Relaxed structures from a DFT study of atomic Al adsorbed on Mo(110)

They can include metastable forms and reference structures, such as a clean host or a free molecule. Learned potentials proposed many of the starting structures, and made any amorphous part.

A slab (AlMo64), relaxed in rev-vdW-DF2 with the first 32 atoms held:
65
Lattice="10.9074 0 0 -3.6358 10.2836 0 0 0 22.5" pbc="T T F"
Mo 0 0 6
Mo 2.727 0 6
Mo 5.454 0 6
Mo 8.181 0 6
Mo -0.909 2.571 6
Mo 1.818 2.571 6
Mo 4.545 2.571 6
Mo 7.272 2.571 6
Mo -1.818 5.142 6
Mo 0.909 5.142 6
Mo 3.636 5.142 6
Mo 6.363 5.142 6
Mo -2.727 7.713 6
Mo 0 7.713 6
Mo 2.727 7.713 6
Mo 5.454 7.713 6
Mo 0.909 1.285 8.226
Mo 3.636 1.285 8.226
Mo 6.363 1.285 8.226
Mo 9.089 1.285 8.226
Mo 0 3.856 8.226
Mo 2.727 3.856 8.226
Mo 5.454 3.856 8.226
Mo 8.181 3.856 8.226
Mo -0.909 6.427 8.226
Mo 1.818 6.427 8.226
Mo 4.545 6.427 8.226
Mo 7.272 6.427 8.226
Mo -1.818 8.998 8.226
Mo 0.909 8.998 8.226
Mo 3.636 8.998 8.226
Mo 6.363 8.998 8.226
Mo 9.99 2.56 10.45
Mo 2.735 7.724 10.45
Mo 2.727 0 10.457
Mo 5.449 0.005 10.467
Mo 8.181 0 10.466
Mo 1.82 2.564 10.461
Mo 4.535 2.578 10.47
Mo 7.265 2.574 10.467
Mo 0.909 5.142 10.454
Mo 3.643 5.142 10.461
Mo 6.362 5.142 10.457
Mo 9.083 5.141 10.461
Mo -2.717 7.706 10.47
Mo -0.002 7.719 10.461
Mo 5.46 7.71 10.467
Mo -3.631 10.278 10.467
Mo 0.93 1.262 12.606
Mo 3.631 1.292 12.606
Mo 6.371 1.279 12.605
Mo 9.087 1.282 12.596
Mo -0.038 3.803 12.587
Mo 5.446 3.858 12.606
Mo 8.151 3.869 12.606
Mo 4.574 6.415 12.606
Mo 7.279 6.426 12.606
Mo 1.856 6.481 12.587
Mo -1.814 8.992 12.606
Mo 0.887 9.022 12.606
Mo 3.638 9.002 12.596
Mo 6.353 9.005 12.605
Mo 2.718 3.862 12.66
Mo -0.901 6.421 12.66
Al 0.909 5.142 14.556

A slab (AlMo64), relaxed in rev-vdW-DF2 with the first 32 atoms held:
65
Lattice="10.9074 0 0 -3.6358 10.2836 0 0 0 22.5" pbc="T T F"
Mo 0 0 6
Mo 2.727 0 6
Mo 5.454 0 6
Mo 8.181 0 6
Mo -0.909 2.571 6
Mo 1.818 2.571 6
Mo 4.545 2.571 6
Mo 7.272 2.571 6
Mo -1.818 5.142 6
Mo 0.909 5.142 6
Mo 3.636 5.142 6
Mo 6.363 5.142 6
Mo -2.727 7.713 6
Mo 0 7.713 6
Mo 2.727 7.713 6
Mo 5.454 7.713 6
Mo 0.909 1.285 8.226
Mo 3.636 1.285 8.226
Mo 6.363 1.285 8.226
Mo 9.089 1.285 8.226
Mo 0 3.856 8.226
Mo 2.727 3.856 8.226
Mo 5.454 3.856 8.226
Mo 8.181 3.856 8.226
Mo -0.909 6.427 8.226
Mo 1.818 6.427 8.226
Mo 4.545 6.427 8.226
Mo 7.272 6.427 8.226
Mo -1.818 8.998 8.226
Mo 0.909 8.998 8.226
Mo 3.636 8.998 8.226
Mo 6.363 8.998 8.226
Mo 8.189 0.011 10.45
Mo 0.901 5.13 10.449
Mo 5.452 0.006 10.462
Mo -0.909 2.571 10.466
Mo 1.823 2.566 10.467
Mo 4.545 2.571 10.457
Mo 7.267 2.576 10.467
Mo 3.638 5.135 10.461
Mo 6.353 5.149 10.47
Mo 9.083 5.144 10.467
Mo -2.727 7.713 10.457
Mo -0.007 7.712 10.462
Mo 2.727 7.712 10.455
Mo 5.46 7.713 10.462
Mo -3.63 10.281 10.467
Mo -0.899 10.276 10.47
Mo 0.901 1.292 12.606
Mo 3.639 1.278 12.607
Mo 6.343 1.309 12.607
Mo 9.092 1.29 12.596
Mo 2.747 3.833 12.606
Mo 8.19 3.849 12.605
Mo -0.002 3.852 12.597
Mo 5.45 3.862 12.606
Mo -0.937 6.439 12.605
Mo 1.782 6.372 12.586
Mo 7.265 6.43 12.607
Mo -1.81 8.997 12.606
Mo 6.392 8.985 12.607
Mo 3.675 9.052 12.589
Mo 4.537 6.434 12.661
Mo 0.919 8.992 12.66
Al 2.727 7.712 14.557
